Relaxed structures from a DFT study of one Pd atom on free-standing monolayer 1H-MoS2 with O in place of one S of the upper face

They can include metastable forms and reference structures, such as a clean host or a free molecule. Learned potentials proposed many of the starting structures, and made any amorphous part.

A slab (Mo27OPdS53), relaxed in r2SCAN+rVV10:
82
Lattice="14.2758 8.2421 0 -14.2758 8.2421 0 0 0 17" pbc="T T F"
S -0.001 16.45 6.229
S -1.595 2.737 6.326
S 1.593 2.737 6.326
S -0.001 5.501 6.349
S -11.109 8.257 6.336
S 11.107 8.257 6.336
S -4.762 2.751 6.356
S 4.76 2.75 6.356
S -9.513 5.494 6.353
S -6.342 5.498 6.361
S -3.171 5.494 6.36
S 3.169 5.494 6.36
S 6.34 5.498 6.362
S 9.511 5.495 6.353
S -7.936 8.25 6.362
S -4.758 8.246 6.369
S -1.584 8.25 6.374
S 1.582 8.25 6.374
S 4.755 8.246 6.37
S 7.934 8.249 6.362
S -6.343 10.992 6.366
S -3.164 10.998 6.377
S -0.001 10.995 6.386
S 3.162 10.997 6.377
S 6.341 10.991 6.366
S -1.559 13.746 6.394
S 1.557 13.746 6.393
Mo -1.526 0.89 7.847
Mo 1.524 0.89 7.847
Mo -0.001 3.648 7.884
Mo -6.343 3.665 7.918
Mo -3.166 3.65 7.906
Mo 3.163 3.65 7.906
Mo 6.341 3.665 7.918
Mo -11.097 6.424 7.901
Mo -7.932 6.415 7.914
Mo -4.756 6.408 7.92
Mo -1.585 6.405 7.917
Mo 1.583 6.405 7.917
Mo 4.753 6.408 7.92
Mo 7.93 6.415 7.915
Mo 11.095 6.424 7.901
Mo -9.534 9.165 7.912
Mo -6.351 9.16 7.922
Mo -3.174 9.161 7.929
Mo -0.001 9.161 7.938
Mo 3.172 9.161 7.93
Mo 6.348 9.16 7.923
Mo 9.532 9.165 7.912
Mo -4.76 11.912 7.924
Mo -1.584 11.913 7.944
Mo 1.582 11.913 7.944
Mo 4.757 11.912 7.924
Mo -0.001 14.732 7.921
O -0.001 0.055 8.947
S -1.557 2.697 9.44
S 1.555 2.696 9.44
S -11.171 8.255 9.445
S 11.169 8.256 9.445
S -4.748 2.747 9.47
S 4.746 2.747 9.47
S -9.515 5.509 9.47
S -6.345 5.498 9.473
S -3.166 5.478 9.471
S -0.001 5.469 9.461
S 3.164 5.478 9.471
S 6.343 5.497 9.474
S 9.513 5.509 9.471
S -7.949 8.247 9.472
S -4.764 8.239 9.479
S -1.589 8.234 9.484
S 1.587 8.234 9.484
S 4.762 8.239 9.479
S 7.947 8.247 9.472
S -6.35 10.993 9.477
S -3.181 10.991 9.489
S -0.001 10.999 9.499
S 3.178 10.992 9.489
S 6.347 10.994 9.477
S -1.666 13.755 9.522
S 1.664 13.755 9.521
Pd -0.001 14.61 10.771

A slab (Mo27OPdS53), relaxed in r2SCAN+rVV10:
82
Lattice="14.2758 8.2421 0 -14.2758 8.2421 0 0 0 17" pbc="T T F"
S 0 0.001 6.207
S -1.591 2.734 6.344
S 1.6 2.741 6.331
S -11.102 8.259 6.331
S 1.571 13.74 6.344
S -4.756 2.748 6.374
S 4.771 2.755 6.363
S -9.509 5.495 6.353
S -6.337 5.5 6.371
S -3.168 5.492 6.371
S 0.004 5.503 6.353
S 3.18 5.494 6.366
S 6.355 5.502 6.385
S 9.543 5.51 6.435
S -4.75 8.249 6.382
S -1.585 8.249 6.377
S 1.594 8.247 6.371
S 4.768 8.247 6.382
S 7.944 8.246 6.395
S 11.114 8.23 6.411
S -7.928 8.25 6.366
S -6.334 10.996 6.385
S -3.163 11 6.395
S 0.001 10.992 6.374
S 3.172 10.996 6.371
S 6.35 10.988 6.377
S -1.593 13.753 6.411
Mo 1.531 0.885 7.846
Mo -1.5 0.894 7.874
Mo -6.341 3.672 7.931
Mo -3.16 3.654 7.923
Mo 0.009 3.653 7.89
Mo 3.17 3.65 7.912
Mo 6.345 3.664 7.936
Mo -11.108 6.424 7.89
Mo -7.934 6.417 7.919
Mo -4.752 6.411 7.931
Mo -1.578 6.406 7.923
Mo 1.59 6.406 7.919
Mo 4.757 6.409 7.934
Mo -9.53 9.164 7.912
Mo -6.347 9.158 7.934
Mo -3.164 9.162 7.943
Mo 0.009 9.158 7.931
Mo 3.175 9.165 7.931
Mo 6.352 9.164 7.943
Mo 9.531 9.18 7.946
Mo -1.561 11.907 7.946
Mo 1.584 11.922 7.923
Mo 4.758 11.915 7.923
Mo 0.024 14.739 7.874
Mo 7.925 6.417 7.957
Mo 11.123 6.423 7.991
Mo -4.756 11.898 7.957
O 0.025 0.015 8.939
S 1.563 2.69 9.442
S -11.165 8.252 9.442
S -1.538 2.713 9.455
S 4.745 2.74 9.478
S -4.75 2.77 9.492
S -9.532 5.514 9.466
S -6.348 5.505 9.483
S -3.158 5.485 9.482
S 0.008 5.473 9.466
S 3.163 5.478 9.478
S 6.328 5.493 9.499
S -7.951 8.244 9.478
S -4.757 8.24 9.491
S -1.575 8.234 9.488
S 1.593 8.235 9.483
S 4.757 8.245 9.491
S 7.946 8.256 9.504
S 11.183 8.366 9.525
S -6.355 10.976 9.499
S -3.153 10.996 9.504
S 0.023 10.987 9.492
S 3.171 11.008 9.482
S 6.343 11.004 9.488
S -1.44 13.745 9.525
S 1.58 13.797 9.455
S 9.441 5.452 9.562
Pd 11.134 6.429 10.793

A slab (Mo27OPdS53), relaxed in r2SCAN+rVV10:
82
Lattice="14.2758 8.2421 0 -14.2758 8.2421 0 0 0 17" pbc="T T F"
S -0.001 16.469 6.206
S -11.114 8.238 6.343
S 11.112 8.238 6.343
S -1.574 13.712 6.33
S 1.572 13.712 6.33
S -1.571 2.729 6.41
S 1.569 2.729 6.41
S -0.001 5.449 6.435
S -6.341 5.475 6.377
S -3.169 5.466 6.394
S 3.167 5.466 6.394
S 6.339 5.475 6.376
S -7.937 8.224 6.37
S -4.758 8.216 6.381
S -1.588 8.214 6.385
S 1.585 8.214 6.385
S 4.756 8.216 6.381
S 7.935 8.224 6.37
S -9.519 10.972 6.374
S -6.346 10.965 6.37
S -3.169 10.967 6.366
S -0.001 10.959 6.363
S 3.166 10.967 6.366
S 6.343 10.965 6.37
S 9.517 10.972 6.374
S -4.764 13.714 6.352
S 4.762 13.714 6.352
Mo -0.001 14.7 7.845
Mo -3.185 3.625 7.945
Mo 3.183 3.625 7.945
Mo -7.94 6.39 7.922
Mo -4.761 6.386 7.943
Mo 4.759 6.386 7.943
Mo 7.938 6.39 7.922
Mo -12.753 9.078 7.873
Mo -9.533 9.136 7.922
Mo -6.35 9.136 7.93
Mo -3.173 9.145 7.933
Mo -0.001 9.141 7.936
Mo 3.171 9.145 7.933
Mo 6.347 9.136 7.93
Mo 9.53 9.136 7.922
Mo 12.75 9.078 7.873
Mo -7.927 11.882 7.93
Mo -4.753 11.889 7.918
Mo -1.576 11.898 7.911
Mo 1.574 11.898 7.911
Mo 4.751 11.889 7.918
Mo 7.925 11.882 7.93
Mo -3.16 14.635 7.889
Mo 3.158 14.635 7.889
Mo -0.001 3.624 7.991
Mo -1.595 6.396 7.957
Mo 1.593 6.396 7.957
O -0.001 16.44 8.938
S -1.549 13.77 9.441
S 1.546 13.77 9.441
S -1.654 2.601 9.525
S 1.652 2.601 9.525
S -6.359 5.473 9.487
S -3.178 5.459 9.503
S 3.176 5.459 9.503
S 6.357 5.473 9.487
S -11.159 8.202 9.455
S -7.948 8.219 9.481
S -4.763 8.226 9.49
S -1.594 8.242 9.499
S 1.592 8.242 9.499
S 4.761 8.226 9.49
S 7.946 8.219 9.481
S 11.157 8.202 9.455
S -9.504 10.955 9.492
S -6.336 10.972 9.482
S -3.163 10.99 9.477
S -0.001 10.989 9.477
S 3.16 10.99 9.477
S 6.334 10.972 9.482
S 9.502 10.955 9.492
S -4.736 13.725 9.465
S 4.734 13.725 9.465
S -0.001 5.565 9.562
Pd -0.001 3.61 10.794

A slab (Mo27OPdS53), relaxed in r2SCAN+rVV10:
82
Lattice="14.2758 8.2421 0 -14.2758 8.2421 0 0 0 17" pbc="T T F"
Pd -0.01 14.614 6.22
S -0.009 0.128 7.375
S -1.682 13.68 7.534
S 1.664 13.68 7.534
S -4.775 2.759 7.649
S -1.613 2.766 7.606
S 1.596 2.766 7.606
S 4.758 2.76 7.649
S -9.495 5.49 7.629
S -0.008 5.507 7.644
S 9.479 5.49 7.629
S -11.102 8.267 7.594
S 11.086 8.266 7.595
S -3.193 10.973 7.645
S -0.008 10.973 7.631
S 3.176 10.973 7.645
S -6.346 5.499 7.664
S -3.184 5.499 7.661
S 3.168 5.499 7.661
S 6.33 5.499 7.664
S -7.935 8.248 7.655
S -4.769 8.24 7.67
S -1.599 8.238 7.661
S 1.583 8.238 7.661
S 4.753 8.24 7.67
S 7.919 8.248 7.655
S -6.357 10.988 7.661
S 6.341 10.988 7.661
Mo -0.009 14.734 9.022
Mo -1.534 0.892 9.093
Mo 1.518 0.892 9.093
Mo -11.11 6.425 9.143
Mo 11.093 6.425 9.144
Mo -0.008 3.65 9.17
Mo -6.352 3.666 9.218
Mo -3.176 3.653 9.201
Mo 3.159 3.653 9.201
Mo 6.335 3.666 9.218
Mo -7.942 6.415 9.21
Mo -4.765 6.409 9.225
Mo -1.593 6.405 9.215
Mo 1.576 6.405 9.215
Mo 4.748 6.409 9.225
Mo 7.926 6.416 9.21
Mo -9.541 9.166 9.191
Mo -6.357 9.161 9.221
Mo -3.181 9.16 9.219
Mo -0.008 9.158 9.208
Mo 3.164 9.161 9.219
Mo 6.341 9.161 9.221
Mo 9.525 9.166 9.191
Mo -4.764 11.912 9.204
Mo -1.59 11.908 9.173
Mo 1.573 11.909 9.173
Mo 4.747 11.912 9.204
O -0.008 16.467 10.121
S -1.529 13.82 10.648
S 1.512 13.821 10.648
S -1.561 2.675 10.716
S 1.544 2.675 10.715
S 9.542 5.516 10.744
S -11.192 8.246 10.701
S 11.176 8.247 10.702
S -0.008 11.014 10.744
S 4.717 13.758 10.744
S 4.737 2.739 10.763
S -6.36 5.498 10.776
S -3.171 5.476 10.772
S -0.008 5.463 10.757
S 3.154 5.476 10.772
S 6.344 5.498 10.776
S -7.966 8.249 10.765
S -4.768 8.246 10.78
S -1.59 8.242 10.771
S 1.573 8.242 10.771
S 4.751 8.246 10.78
S 7.949 8.249 10.765
S -6.347 10.999 10.772
S -3.162 11.015 10.758
S 3.146 11.015 10.758
S 6.33 10.999 10.772
S 9.522 10.981 10.763

A slab (Mo27OPdS53), relaxed in r2SCAN+rVV10:
82
Lattice="14.2758 8.2421 0 -14.2758 8.2421 0 0 0 17" pbc="T T F"
Pd -1.623 0.938 6.22
S -14.168 8.18 7.374
S -1.597 2.855 7.534
S 11.006 8.199 7.534
S 1.609 2.746 7.593
S -4.776 2.758 7.631
S -9.51 5.491 7.644
S -3.184 5.516 7.645
S 0.007 5.526 7.629
S 7.908 8.243 7.645
S -11.081 8.251 7.605
S -9.506 10.993 7.648
S 0.004 10.979 7.648
S -4.781 13.716 7.629
S -1.573 13.719 7.594
S 1.59 13.714 7.605
S -6.349 5.503 7.661
S 3.176 5.498 7.655
S 6.338 5.495 7.661
S -7.929 8.246 7.661
S -4.762 8.248 7.67
S -1.589 8.249 7.661
S 1.59 8.249 7.664
S 4.752 8.244 7.67
S -6.348 10.984 7.664
S -3.173 10.986 7.655
S 3.171 10.987 7.661
S 6.336 10.99 7.661
Mo -1.52 0.878 9.021
Mo 0.01 3.66 9.142
Mo -12.743 9.12 9.092
Mo -3.164 14.647 9.143
Mo 0.007 14.719 9.092
Mo 3.168 3.648 9.19
Mo -6.348 3.666 9.208
Mo -3.175 3.66 9.173
Mo 6.343 3.664 9.218
Mo -11.118 6.42 9.169
Mo -7.94 6.415 9.215
Mo -4.76 6.412 9.22
Mo -1.585 6.407 9.204
Mo 1.586 6.408 9.209
Mo 4.755 6.408 9.221
Mo 7.935 6.413 9.204
Mo -9.531 9.162 9.201
Mo -6.35 9.16 9.225
Mo -3.171 9.163 9.221
Mo 0 9.16 9.218
Mo 3.169 9.163 9.225
Mo 6.344 9.159 9.22
Mo 9.519 9.163 9.173
Mo -4.756 11.908 9.209
Mo -1.575 11.918 9.191
Mo 1.577 11.917 9.201
Mo 4.751 11.912 9.215
O -0.018 0.012 10.12
S -1.55 2.651 10.647
S 11.206 8.26 10.648
S -4.741 2.738 10.744
S 1.546 2.678 10.701
S -0.002 5.458 10.743
S 9.549 5.516 10.744
S -11.187 8.252 10.715
S -1.546 13.807 10.701
S 1.537 13.805 10.715
S 4.741 2.743 10.762
S -9.548 5.514 10.757
S -6.351 5.494 10.772
S -3.163 5.47 10.758
S 3.161 5.471 10.764
S 6.352 5.498 10.771
S -7.955 8.246 10.772
S -4.758 8.244 10.78
S -1.585 8.235 10.771
S 1.582 8.237 10.776
S 4.758 8.242 10.78
S 7.959 8.248 10.758
S -6.342 10.997 10.776
S -3.157 11.012 10.765
S -0.004 11.009 10.763
S 3.158 11.01 10.772
S 6.344 10.996 10.771

A slab (Mo27OPdS53), relaxed in r2SCAN+rVV10:
82
Lattice="14.2758 8.2421 0 -14.2758 8.2421 0 0 0 17" pbc="T T F"
Pd -1.642 15.53 6.155
S 0.04 0.023 7.478
S 11.068 8.276 7.635
S -1.574 13.688 7.635
S -1.597 2.748 7.661
S 1.609 2.746 7.68
S -4.777 2.759 7.713
S 4.767 2.752 7.72
S -9.512 5.493 7.707
S -6.349 5.498 7.73
S -3.177 5.492 7.721
S 0.001 5.499 7.707
S 3.176 5.492 7.726
S 6.34 5.496 7.726
S 9.503 5.486 7.687
S -7.931 8.246 7.726
S -4.761 8.237 7.734
S -1.588 8.235 7.73
S 1.588 8.236 7.73
S 4.754 8.242 7.735
S -11.093 8.261 7.68
S 7.919 8.251 7.72
S -6.345 10.984 7.726
S -3.171 10.973 7.72
S 0.002 10.967 7.713
S 3.169 10.986 7.722
S 6.338 10.99 7.73
S 1.582 13.726 7.661
Mo -1.519 0.88 9.149
Mo 0.003 14.727 9.15
Mo 1.539 0.888 9.189
Mo 0.001 3.641 9.232
Mo -11.122 6.422 9.232
Mo 11.115 6.416 9.204
Mo -3.168 3.643 9.258
Mo 3.17 3.65 9.27
Mo -6.35 3.667 9.284
Mo 6.347 3.664 9.282
Mo -7.941 6.415 9.28
Mo -4.759 6.403 9.288
Mo -1.585 6.397 9.277
Mo 1.585 6.399 9.28
Mo 4.757 6.407 9.288
Mo 7.939 6.414 9.268
Mo -9.529 9.162 9.27
Mo -6.348 9.157 9.288
Mo -3.173 9.153 9.287
Mo 0.001 9.15 9.284
Mo 3.167 9.16 9.288
Mo 6.341 9.159 9.288
Mo 9.515 9.172 9.265
Mo -4.751 11.909 9.268
Mo -1.575 11.896 9.265
Mo 1.572 11.918 9.258
Mo 4.748 11.912 9.277
O 0 -0.001 10.215
S -4.749 2.744 10.829
S -1.554 2.662 10.769
S 1.555 2.683 10.791
S 4.75 2.742 10.833
S -6.355 5.497 10.841
S -3.164 5.465 10.831
S -0.002 5.454 10.819
S 3.166 5.475 10.838
S 6.357 5.498 10.836
S 9.556 5.516 10.8
S -11.174 8.246 10.791
S -7.951 8.245 10.837
S -4.76 8.238 10.845
S -1.585 8.229 10.839
S 1.583 8.232 10.842
S 4.755 8.242 10.845
S 7.947 8.244 10.832
S 11.181 8.245 10.751
S -6.335 10.998 10.836
S -3.162 11.002 10.831
S 0.002 10.999 10.829
S 3.152 11.011 10.831
S 6.335 10.996 10.839
S -1.544 13.801 10.751
S 1.529 13.807 10.77
S 4.723 13.755 10.819

A slab (Mo27OPdS53), relaxed in r2SCAN+rVV10:
82
Lattice="14.2758 8.2421 0 -14.2758 8.2421 0 0 0 17" pbc="T T F"
Pd -0.001 1.899 6.156
S -0.001 16.435 7.478
S -1.635 2.758 7.636
S 1.633 2.758 7.637
S -6.35 5.498 7.729
S -3.188 5.499 7.72
S -0.001 5.509 7.687
S 3.185 5.499 7.72
S 6.348 5.498 7.729
S -11.098 8.249 7.66
S -7.932 8.245 7.721
S -4.763 8.244 7.734
S -1.591 8.243 7.725
S 1.589 8.242 7.725
S 4.761 8.244 7.734
S 7.93 8.245 7.721
S 11.096 8.249 7.66
S -9.499 10.997 7.713
S -6.341 10.989 7.729
S -3.17 10.985 7.724
S -0.001 10.977 7.718
S 3.168 10.985 7.724
S 6.338 10.989 7.729
S 9.497 10.997 7.713
S -4.763 13.731 7.706
S -1.575 13.716 7.68
S 1.573 13.716 7.68
S 4.761 13.731 7.706
Mo -12.755 9.116 9.15
Mo 12.752 9.116 9.15
Mo -0.001 3.648 9.204
Mo -3.154 14.661 9.231
Mo -0.001 14.705 9.189
Mo 3.152 14.661 9.231
Mo -3.187 3.656 9.266
Mo 3.185 3.656 9.266
Mo -7.944 6.414 9.276
Mo -4.763 6.411 9.287
Mo -1.587 6.4 9.268
Mo 1.585 6.4 9.268
Mo 4.761 6.411 9.287
Mo 7.942 6.414 9.276
Mo -9.537 9.161 9.258
Mo -6.351 9.16 9.287
Mo -3.172 9.159 9.287
Mo -0.001 9.153 9.281
Mo 3.17 9.158 9.287
Mo 6.349 9.16 9.286
Mo 9.535 9.161 9.257
Mo -7.925 11.906 9.283
Mo -4.75 11.91 9.278
Mo -1.578 11.911 9.269
Mo 1.575 11.911 9.269
Mo 4.748 11.91 9.278
Mo 7.923 11.906 9.283
O 14.274 8.24 10.216
S -1.552 2.677 10.751
S 1.55 2.676 10.751
S -0.001 5.448 10.8
S -9.552 5.514 10.818
S -6.357 5.498 10.839
S -3.167 5.478 10.831
S 3.165 5.478 10.831
S 6.355 5.498 10.839
S 9.55 5.514 10.818
S -7.961 8.247 10.83
S -4.763 8.243 10.844
S -1.585 8.228 10.835
S 1.583 8.228 10.835
S 4.76 8.243 10.844
S 7.959 8.247 10.83
S -11.195 8.254 10.769
S 11.193 8.254 10.769
S -9.525 10.98 10.829
S -6.338 10.995 10.84
S -3.16 11.002 10.836
S -0.001 10.997 10.831
S 3.158 11.002 10.836
S 6.336 10.995 10.84
S 9.523 10.98 10.829
S -1.548 13.793 10.79
S 1.546 13.793 10.79

A slab (Mo27OPdS53), relaxed in r2SCAN+rVV10:
82
Lattice="14.2758 8.2421 0 -14.2758 8.2421 0 0 0 17" pbc="T T F"
S -0.033 0.018 6.226
S 1.594 2.737 6.333
S -9.515 5.493 6.348
S -0.001 5.501 6.35
S 9.511 5.491 6.35
S -11.112 8.255 6.324
S -1.574 13.734 6.333
S 1.57 13.737 6.324
S -4.757 2.746 6.382
S -1.595 2.719 6.39
S 4.76 2.749 6.353
S -6.343 5.49 6.371
S -3.174 5.484 6.374
S 3.174 5.489 6.359
S 6.344 5.497 6.363
S -7.937 8.241 6.358
S -4.759 8.239 6.367
S -1.589 8.24 6.363
S 1.588 8.245 6.359
S 4.76 8.243 6.367
S 7.939 8.248 6.374
S 11.122 8.263 6.39
S -6.347 10.985 6.359
S -3.167 10.99 6.359
S -0.001 10.987 6.353
S 3.17 10.994 6.358
S 6.35 10.99 6.371
Mo -12.746 9.12 7.844
Mo 0.005 14.719 7.844
Mo -1.521 0.877 7.918
Mo 3.168 3.647 7.909
Mo -6.345 3.663 7.935
Mo -3.17 3.658 7.94
Mo 0.013 3.665 7.898
Mo 6.342 3.661 7.915
Mo -11.12 6.419 7.882
Mo -7.94 6.412 7.915
Mo -4.759 6.411 7.927
Mo -1.584 6.408 7.92
Mo 1.587 6.41 7.911
Mo 4.755 6.406 7.92
Mo 7.934 6.408 7.92
Mo -9.535 9.159 7.904
Mo -6.352 9.157 7.917
Mo -3.171 9.162 7.92
Mo 0 9.16 7.915
Mo 3.169 9.164 7.917
Mo 6.344 9.157 7.927
Mo 9.522 9.158 7.94
Mo -4.758 11.904 7.911
Mo -1.575 11.916 7.909
Mo 1.576 11.92 7.904
Mo 4.752 11.911 7.915
Mo -3.168 14.64 7.898
O -14.233 8.216 8.943
S 1.562 2.685 9.442
S -11.166 8.243 9.438
S -1.545 13.788 9.442
S 1.553 13.79 9.437
S -4.753 2.743 9.495
S -1.535 2.809 9.518
S -9.543 5.509 9.459
S -6.354 5.502 9.481
S -3.17 5.501 9.486
S 0.011 5.492 9.467
S 3.165 5.479 9.469
S 6.343 5.491 9.474
S -7.952 8.245 9.468
S -4.762 8.248 9.476
S -1.584 8.244 9.474
S 1.586 8.242 9.471
S 4.751 8.241 9.476
S 7.926 8.236 9.486
S 11.075 8.166 9.518
S -9.526 10.981 9.467
S -6.346 10.989 9.471
S -3.163 11.003 9.469
S 0.002 11.001 9.467
S 3.159 11.005 9.468
S 6.334 10.993 9.481
S -4.751 13.728 9.467
Pd -1.639 0.946 10.774
